Relaxed structures: Fm-3m YP(100) on Fm-3m NdS(100)

1 cell of YP(100) on 1 of NdS(100), with [01-1] along [011]; the film is strained by +1.2% and +1.2% in the plane and −0.1% along its normal. The learned potential PET-MAD placed the film on the substrate, for up to three pairs of terminations. DFT then relaxed up to 6 Å on each side of the interface, with the rest of the substrate held and the rest of the film rigid, and the same atoms of each slab alone.

The interface (5 Nd, 5 P, 5 S and 5 Y atoms), relaxed in r2SCAN+rVV10:
20
Lattice="4.0555 0 0 0 4.0555 0 0 0 40.32" pbc="T T F"
S 2.029 2.035 7.063
Nd 0 0.007 7.322
Nd 2.029 2.033 10.133
S 0 0.006 10.151
Nd 0 0 13.09
S 2.028 2.028 13.09
Nd 2.029 2.027 15.934
S 0.002 4.054 15.937
Nd 0.003 4.054 18.799
S 2.031 2.026 18.861
Y 2.031 2.025 21.711
P 0.004 4.053 21.667
P 2.032 2.025 24.495
Y 0.004 4.053 24.524
Y 2.032 2.025 27.334
P 0.004 4.053 27.334
P 2.028 2.026 30.146
Y 0.004 4.054 30.174
Y 2.031 2.029 32.891
P 0.004 0 33.01

The strained slab of Fm-3m YP(100) alone (5 P and 5 Y atoms), relaxed in r2SCAN+rVV10:
10
Lattice="4.0555 0 0 0 4.0555 0 0 0 25.6" pbc="T T F"
P 0.011 4.052 7.123
Y 2.038 2.025 7.242
P 2.035 2.024 9.987
Y 0.01 4.052 9.959
Y 2.04 2.023 12.801
P 0.012 4.051 12.801
P 2.036 2.025 15.613
Y 0.012 4.053 15.642
Y 2.039 2.027 18.358
P 0.012 4.054 18.477
